Relaxed structures from a DFT study of the reaction Mn* + BCl3(g) → [1 B in Mn's place, with 1 Cl adsorbed]* + MnCl2(g) at a top Mn atom (originally bonded to 5 O) on bare MnO(100)

They can include metastable forms and reference structures, such as a clean host or a free molecule. Learned potentials proposed many of the starting structures, and made any amorphous part.

A slab (56 Mn and 56 O atoms), relaxed in r2SCAN+rVV10 with the first 28 atoms held:
112
Lattice="11.2559 0 0 -4.0993 12.0233 0 0 0 27.5" pbc="T T F"
Mn 9.128 0.386 6.017
O 6.982 0.799 6
Mn 4.816 1.245 6.017
O 2.669 1.659 6.001
Mn 0.503 2.103 6.017
O 9.612 2.517 6
Mn 7.446 2.962 6.017
O 5.299 3.377 6.001
Mn 3.133 3.821 6.017
O 0.987 4.235 6
Mn -1.179 4.68 6.017
O 7.929 5.094 6.001
Mn 5.764 5.538 6.017
O 3.617 5.953 6
Mn 1.45 6.398 6.017
O -0.696 6.812 6.001
Mn 8.394 7.256 6.017
O 6.247 7.67 6
Mn 4.081 8.115 6.016
O 1.934 8.53 6.001
Mn -0.232 8.974 6.017
O -2.378 9.388 6
Mn 6.711 9.833 6.017
O 4.565 10.247 6.001
Mn 2.399 10.691 6.017
O 0.252 11.105 6
Mn -1.914 11.551 6.016
O -4.061 11.965 6.001
O 9.175 0.318 8.187
Mn 7.019 0.744 8.174
O 4.861 1.176 8.187
Mn 2.705 1.602 8.175
O 0.548 2.036 8.187
Mn 9.649 2.463 8.173
O 7.492 2.892 8.188
Mn 5.334 3.322 8.175
O 3.177 3.751 8.187
Mn 1.022 4.181 8.174
O -1.136 4.612 8.188
Mn 7.964 5.039 8.174
O 5.806 5.471 8.188
Mn 3.65 5.898 8.174
O 1.491 6.33 8.188
Mn -0.663 6.758 8.174
O 8.436 7.187 8.187
Mn 6.282 7.616 8.174
O 4.124 8.046 8.188
Mn 1.97 8.475 8.175
O -0.188 8.905 8.188
Mn -2.342 9.333 8.175
O 6.757 9.765 8.188
Mn 4.602 10.192 8.174
O 2.444 10.621 8.187
Mn 0.289 11.051 8.174
O -1.868 11.48 8.187
Mn -4.023 11.911 8.174
Mn 9.205 0.272 10.386
O 7.05 0.702 10.373
Mn 4.893 1.131 10.385
O 2.738 1.561 10.372
Mn 0.58 1.991 10.385
O 9.681 2.417 10.372
Mn 7.524 2.849 10.385
O 5.37 3.276 10.372
Mn 3.212 3.709 10.385
O 1.057 4.137 10.372
Mn -1.1 4.566 10.386
O 8.001 4.994 10.373
Mn 5.843 5.425 10.386
O 3.689 5.855 10.372
Mn 1.53 6.285 10.385
O -0.625 6.711 10.372
Mn 8.472 7.143 10.385
O 6.316 7.57 10.373
Mn 4.159 8.002 10.386
O 2.004 8.432 10.373
Mn -0.154 8.86 10.385
O -2.308 9.29 10.373
Mn 6.79 9.719 10.386
O 4.635 10.147 10.373
Mn 2.478 10.579 10.387
O 0.321 11.005 10.373
Mn -1.837 11.438 10.386
O -3.993 11.866 10.372
Mn 7.097 0.633 12.544
Mn 2.783 1.492 12.544
Mn 9.725 2.351 12.544
Mn 5.412 3.208 12.544
Mn 1.101 4.067 12.543
Mn 8.044 4.927 12.544
Mn 3.73 5.786 12.544
Mn -0.582 6.644 12.544
Mn 6.362 7.503 12.544
Mn 2.047 8.363 12.544
Mn -2.264 9.221 12.545
Mn 4.679 10.078 12.545
Mn 0.366 10.939 12.544
Mn -3.947 11.797 12.545
O 9.243 0.218 12.559
O 4.929 1.077 12.558
O 0.617 1.936 12.558
O 7.56 2.795 12.558
O 3.247 3.655 12.558
O -1.066 4.513 12.56
O 5.878 5.37 12.558
O 1.566 6.232 12.559
O 8.507 7.089 12.558
O 4.197 7.948 12.558
O -0.119 8.807 12.558
O 6.826 9.666 12.558
O 2.512 10.525 12.559
O -1.801 11.384 12.558

A slab (1 B, 1 Cl, 55 Mn and 56 O atoms, net moment 5 μB), relaxed in r2SCAN+rVV10 with the first 28 atoms held:
113
Lattice="11.2559 0 0 -4.0993 12.0233 0 0 0 27.5" pbc="T T F"
Mn 9.128 0.386 6.017
O 6.982 0.799 6
Mn 4.816 1.245 6.017
O 2.669 1.659 6.001
Mn 0.503 2.103 6.017
O 9.612 2.517 6
Mn 7.446 2.962 6.017
O 5.299 3.377 6.001
Mn 3.133 3.821 6.017
O 0.987 4.235 6
Mn -1.179 4.68 6.017
O 7.929 5.094 6.001
Mn 5.764 5.538 6.017
O 3.617 5.953 6
Mn 1.45 6.398 6.017
O -0.696 6.812 6.001
Mn 8.394 7.256 6.017
O 6.247 7.67 6
Mn 4.081 8.115 6.016
O 1.934 8.53 6.001
Mn -0.232 8.974 6.017
O -2.378 9.388 6
Mn 6.711 9.833 6.017
O 4.565 10.247 6.001
Mn 2.399 10.691 6.017
O 0.252 11.105 6
Mn -1.914 11.551 6.016
O -4.061 11.965 6.001
Mn -0.653 6.769 8.135
O 9.183 0.323 8.187
Mn 7.016 0.735 8.18
O 4.86 1.184 8.171
Mn 2.696 1.609 8.178
O 0.518 2.044 8.199
Mn 9.648 2.438 8.166
O 7.527 2.893 8.192
Mn 5.335 3.322 8.171
O 3.177 3.762 8.172
Mn 1.042 4.175 8.176
O -1.127 4.632 8.188
Mn 7.955 5.033 8.184
O 5.829 5.481 8.179
Mn 3.663 5.895 8.19
O 1.458 6.341 8.214
O 8.485 7.177 8.194
Mn 6.246 7.614 8.153
O 4.116 8.05 8.183
Mn 1.971 8.476 8.187
O -0.19 8.872 8.21
Mn -2.327 9.353 8.176
O 6.761 9.746 8.184
Mn 4.602 10.197 8.183
O 2.448 10.617 8.186
Mn 0.296 11.045 8.171
O -1.872 11.49 8.177
Mn -4.018 11.906 8.184
O 7.071 0.7 10.349
O 5.338 3.281 10.325
O 1.074 4.176 10.344
Mn -1.089 4.364 10.282
Mn 8.339 7.178 10.296
O 0.325 11.049 10.326
Mn 9.217 0.257 10.411
Mn 4.876 1.138 10.361
O 2.707 1.572 10.352
Mn 0.585 1.978 10.439
Mn 7.529 2.833 10.38
Mn 3.203 3.716 10.387
O 8.041 4.993 10.384
Mn 5.894 5.376 10.426
O 3.76 5.865 10.353
Mn 1.578 6.274 10.438
O 6.304 7.58 10.359
Mn 4.133 8.011 10.398
O 1.988 8.431 10.384
O -2.282 9.281 10.35
Mn 6.804 9.705 10.383
O 4.656 10.153 10.372
Mn 2.472 10.575 10.406
Mn -1.818 11.441 10.395
O -3.989 11.841 10.371
O 9.693 2.361 10.517
Mn -0.132 8.905 10.451
O -0.59 6.762 10.7
B -1.221 6.332 11.895
O -1.007 5.04 12.308
O -2.268 7.07 12.404
Mn 7.063 0.694 12.538
O 4.778 1.042 12.533
O 7.293 2.718 12.45
Mn 5.309 3.104 12.546
O 3.372 3.669 12.539
Mn -2.074 9.214 12.541
O 2.599 10.729 12.54
O -1.922 11.422 12.545
O 9.443 0.08 12.607
Mn 2.681 1.518 12.568
O 0.702 2.233 12.565
Mn 1.105 4.267 12.591
O 6.04 5.557 12.593
Mn 3.85 5.736 12.555
O 1.855 6.18 12.557
Mn 6.248 7.576 12.559
O 4.17 8.059 12.556
Mn 1.909 8.217 12.596
O 0.033 9.094 12.568
O 6.985 9.466 12.558
Mn 4.571 10.08 12.567
Mn 0.429 11.042 12.592
Mn 7.311 11.531 12.556
Mn 9.909 2.071 12.801
Mn 8.004 4.69 12.769
Cl 9.22 3.429 14.648

A slab (1 B, 1 Cl, 55 Mn and 56 O atoms, net moment 5 μB), relaxed in r2SCAN+rVV10 with the first 28 atoms held:
113
Lattice="11.2559 0 0 -4.0993 12.0233 0 0 0 27.5" pbc="T T F"
Mn 9.128 0.386 6.017
O 6.982 0.799 6
Mn 4.816 1.245 6.017
O 2.669 1.659 6.001
Mn 0.503 2.103 6.017
O 9.612 2.517 6
Mn 7.446 2.962 6.017
O 5.299 3.377 6.001
Mn 3.133 3.821 6.017
O 0.987 4.235 6
Mn -1.179 4.68 6.017
O 7.929 5.094 6.001
Mn 5.764 5.538 6.017
O 3.617 5.953 6
Mn 1.45 6.398 6.017
O -0.696 6.812 6.001
Mn 8.394 7.256 6.017
O 6.247 7.67 6
Mn 4.081 8.115 6.016
O 1.934 8.53 6.001
Mn -0.232 8.974 6.017
O -2.378 9.388 6
Mn 6.711 9.833 6.017
O 4.565 10.247 6.001
Mn 2.399 10.691 6.017
O 0.252 11.105 6
Mn -1.914 11.551 6.016
O -4.061 11.965 6.001
Mn -0.679 6.755 8.127
Mn 0.298 11.09 8.135
O 9.177 0.311 8.172
Mn 7.036 0.75 8.172
O 4.862 1.182 8.167
Mn 2.697 1.602 8.171
O 0.546 2.055 8.185
Mn 9.656 2.474 8.185
O 7.514 2.903 8.177
Mn 5.35 3.325 8.167
O 3.162 3.781 8.195
Mn 1.01 4.173 8.198
O -1.109 4.662 8.238
Mn 7.976 5.036 8.209
O 5.806 5.472 8.19
Mn 3.672 5.896 8.19
O 1.463 6.325 8.21
O 8.47 7.175 8.217
Mn 6.287 7.596 8.187
O 4.111 8.024 8.187
Mn 1.986 8.473 8.18
O -0.2 8.853 8.173
Mn -2.383 9.328 8.167
O 6.74 9.759 8.178
Mn 4.603 10.184 8.176
O 2.433 10.618 8.17
O -1.865 11.466 8.17
Mn -4.024 11.916 8.179
Mn -0.176 9.009 10.242
O 7.044 0.665 10.341
O 2.727 1.52 10.324
O 5.406 3.263 10.311
Mn 1.654 6.179 10.336
O 6.255 7.566 10.347
O 1.988 8.439 10.344
O -2.34 9.276 10.334
O 0.314 11.014 10.33
Mn 9.22 0.265 10.369
Mn 4.901 1.139 10.352
Mn 0.584 2.011 10.425
O 9.677 2.384 10.353
Mn 7.546 2.847 10.396
Mn 3.214 3.662 10.376
O 8.026 5.008 10.397
Mn 5.841 5.397 10.441
Mn 4.152 7.978 10.413
Mn 6.775 9.705 10.388
O 4.634 10.152 10.367
Mn 2.5 10.566 10.373
Mn -1.86 11.424 10.386
O -3.987 11.879 10.358
O 1.04 4.143 10.485
Mn -1.092 4.539 10.523
O 3.692 5.837 10.484
Mn 8.416 7.139 10.481
O -0.681 6.74 10.78
B -0.052 7.251 11.939
O 1.113 6.663 12.348
O 3.384 3.448 12.425
O -0.397 8.511 12.401
Mn 7.065 0.602 12.526
O 4.969 1.018 12.511
Mn 2.828 1.457 12.531
O 7.504 2.722 12.532
Mn 5.49 3.122 12.517
O 6.887 9.834 12.54
Mn 0.358 10.992 12.518
O -1.682 11.338 12.538
O 9.148 0.188 12.561
O 0.661 1.851 12.585
Mn 9.646 2.233 12.579
O -1.17 4.22 12.618
Mn 8.16 4.996 12.62
O 5.839 5.276 12.581
O 8.15 7.099 12.576
Mn 6.195 7.436 12.607
O 4.27 8.103 12.585
Mn 2.239 8.414 12.564
Mn -2.417 9.098 12.557
Mn 4.786 10.146 12.561
O 2.345 10.461 12.553
Mn -3.854 11.827 12.555
Mn 0.9 4 12.811
Mn 3.813 5.409 12.798
Cl 2.223 5.122 14.619

A slab (1 B, 1 Cl, 55 Mn and 56 O atoms, net moment 5 μB), relaxed in r2SCAN+rVV10 with the first 28 atoms held:
113
Lattice="11.2559 0 0 -4.0993 12.0233 0 0 0 27.5" pbc="T T F"
Mn 9.128 0.386 6.017
O 6.982 0.799 6
Mn 4.816 1.245 6.017
O 2.669 1.659 6.001
Mn 0.503 2.103 6.017
O 9.612 2.517 6
Mn 7.446 2.962 6.017
O 5.299 3.377 6.001
Mn 3.133 3.821 6.017
O 0.987 4.235 6
Mn -1.179 4.68 6.017
O 7.929 5.094 6.001
Mn 5.764 5.538 6.017
O 3.617 5.953 6
Mn 1.45 6.398 6.017
O -0.696 6.812 6.001
Mn 8.394 7.256 6.017
O 6.247 7.67 6
Mn 4.081 8.115 6.016
O 1.934 8.53 6.001
Mn -0.232 8.974 6.017
O -2.378 9.388 6
Mn 6.711 9.833 6.017
O 4.565 10.247 6.001
Mn 2.399 10.691 6.017
O 0.252 11.105 6
Mn -1.914 11.551 6.016
O -4.061 11.965 6.001
Mn -0.657 6.769 8.136
O 9.183 0.321 8.186
Mn 7.015 0.733 8.18
O 4.861 1.183 8.17
Mn 2.694 1.607 8.179
O 0.516 2.042 8.197
Mn 9.646 2.438 8.168
O 7.524 2.892 8.191
Mn 5.332 3.321 8.171
O 3.173 3.761 8.171
Mn 1.038 4.174 8.176
O -1.132 4.632 8.187
Mn 7.951 5.033 8.184
O 5.824 5.481 8.178
Mn 3.658 5.894 8.19
O 1.453 6.339 8.212
O 8.48 7.176 8.193
Mn 6.243 7.613 8.152
O 4.112 8.049 8.182
Mn 1.967 8.474 8.187
O -0.193 8.872 8.208
Mn -2.329 9.352 8.176
O 6.759 9.744 8.182
Mn 4.602 10.196 8.183
O 2.448 10.615 8.184
Mn 0.296 11.045 8.172
O -1.872 11.487 8.175
Mn -4.018 11.905 8.184
O 7.068 0.704 10.348
O 5.338 3.284 10.323
O 1.072 4.181 10.344
Mn -1.091 4.369 10.284
Mn 8.335 7.182 10.297
O -2.287 9.286 10.348
O 0.323 11.054 10.325
Mn 9.213 0.26 10.411
Mn 4.873 1.142 10.362
O 2.703 1.576 10.353
Mn 0.582 1.982 10.44
Mn 7.527 2.836 10.382
Mn 3.201 3.72 10.388
O 8.039 4.995 10.381
Mn 5.892 5.378 10.427
O 3.757 5.869 10.35
Mn 1.575 6.279 10.438
O 6.3 7.584 10.354
Mn 4.13 8.014 10.398
O 1.986 8.436 10.383
Mn 6.799 9.708 10.383
O 4.65 10.156 10.369
Mn 2.468 10.579 10.407
Mn -1.822 11.446 10.396
O -3.994 11.846 10.369
O 9.69 2.366 10.516
Mn -0.136 8.909 10.451
O -0.593 6.766 10.7
B -1.226 6.338 11.896
O -1.016 5.046 12.309
O 7.285 2.72 12.45
O -2.27 7.081 12.403
Mn 7.064 0.697 12.54
O 4.769 1.044 12.531
Mn 5.302 3.107 12.547
O 3.367 3.674 12.539
Mn -2.079 9.222 12.542
O 2.597 10.731 12.54
O -1.931 11.421 12.543
O 9.434 0.086 12.605
Mn 2.677 1.52 12.569
O 0.7 2.236 12.565
Mn 1.103 4.27 12.592
O 6.037 5.559 12.593
Mn 3.845 5.742 12.555
O 1.847 6.184 12.556
Mn 6.245 7.576 12.558
O 4.164 8.056 12.556
Mn 1.904 8.219 12.597
O 0.029 9.097 12.566
O 6.968 9.472 12.554
Mn 4.568 10.079 12.567
Mn 0.428 11.045 12.593
Mn 7.303 11.535 12.555
Mn 9.91 2.073 12.801
Mn 8.001 4.69 12.767
Cl 9.219 3.427 14.647

A slab (1 B, 1 Cl, 55 Mn and 56 O atoms, net moment 5 μB), relaxed in r2SCAN+rVV10 with the first 28 atoms held:
113
Lattice="11.2559 0 0 -4.0993 12.0233 0 0 0 27.5" pbc="T T F"
Mn 9.128 0.386 6.017
O 6.982 0.799 6
Mn 4.816 1.245 6.017
O 2.669 1.659 6.001
Mn 0.503 2.103 6.017
O 9.612 2.517 6
Mn 7.446 2.962 6.017
O 5.299 3.377 6.001
Mn 3.133 3.821 6.017
O 0.987 4.235 6
Mn -1.179 4.68 6.017
O 7.929 5.094 6.001
Mn 5.764 5.538 6.017
O 3.617 5.953 6
Mn 1.45 6.398 6.017
O -0.696 6.812 6.001
Mn 8.394 7.256 6.017
O 6.247 7.67 6
Mn 4.081 8.115 6.016
O 1.934 8.53 6.001
Mn -0.232 8.974 6.017
O -2.378 9.388 6
Mn 6.711 9.833 6.017
O 4.565 10.247 6.001
Mn 2.399 10.691 6.017
O 0.252 11.105 6
Mn -1.914 11.551 6.016
O -4.061 11.965 6.001
Mn -0.66 6.752 8.13
O 9.188 0.304 8.169
Mn 7.034 0.745 8.174
O 4.863 1.17 8.184
Mn 2.713 1.609 8.177
O 0.554 2.036 8.182
Mn 9.659 2.459 8.174
O 7.497 2.9 8.163
Mn 5.335 3.326 8.179
O 3.175 3.763 8.181
Mn 1.024 4.185 8.195
O -1.121 4.649 8.206
Mn 7.97 5.013 8.167
O 5.818 5.49 8.178
Mn 3.639 5.888 8.192
O 1.451 6.348 8.226
O 8.477 7.181 8.177
Mn 6.221 7.617 8.152
O 4.095 8.05 8.191
Mn 1.97 8.464 8.196
O -0.195 8.873 8.208
Mn -2.352 9.352 8.183
O 6.755 9.748 8.173
Mn 4.598 10.193 8.177
O 2.418 10.608 8.2
Mn 0.302 11.083 8.164
O -1.844 11.469 8.189
Mn -4.009 11.91 8.178
Mn 8.294 7.126 10.25
O 7.071 0.752 10.316
O 2.754 1.55 10.344
O 9.697 2.37 10.331
O 5.363 3.278 10.346
O 7.989 4.984 10.345
Mn -0.089 8.974 10.323
Mn 9.22 0.26 10.375
Mn 4.914 1.124 10.395
Mn 0.615 1.983 10.391
Mn 7.534 2.849 10.377
Mn 3.206 3.698 10.408
O 1.065 4.146 10.383
Mn 5.83 5.39 10.408
O 3.713 5.862 10.355
O 6.271 7.589 10.361
Mn 4.088 8.015 10.424
O -2.32 9.252 10.363
Mn 6.788 9.721 10.375
O 4.66 10.155 10.352
Mn 2.508 10.568 10.406
Mn -1.789 11.433 10.408
O -3.96 11.843 10.361
Mn -1.105 4.471 10.451
Mn 1.554 6.267 10.496
O 1.947 8.41 10.458
O 0.335 11.002 10.465
O -0.661 6.57 10.725
B -1.115 7.196 11.899
O -0.444 8.309 12.337
O 8.862 6.949 12.372
O 2.686 10.827 12.441
Mn 7.177 0.758 12.542
O 0.758 1.964 12.539
O 7.411 2.789 12.539
O 3.382 3.623 12.548
Mn 8.146 4.853 12.538
Mn 6.178 7.571 12.549
Mn -3.898 11.784 12.537
O 9.414 0.237 12.552
O 4.851 1.085 12.562
Mn 2.795 1.501 12.563
Mn 9.857 2.232 12.576
Mn 5.395 3.176 12.565
Mn 1.011 4.149 12.609
O -1.137 4.2 12.567
O 5.984 5.537 12.561
Mn 3.806 5.678 12.569
O 1.806 6.081 12.601
O 4.127 8.045 12.564
Mn -2.318 9.355 12.585
O 6.835 9.553 12.57
Mn 4.618 10.101 12.566
O -1.833 11.355 12.565
Mn 0.589 11.072 12.742
Mn 1.922 8.098 12.794
Cl 1.025 9.527 14.591
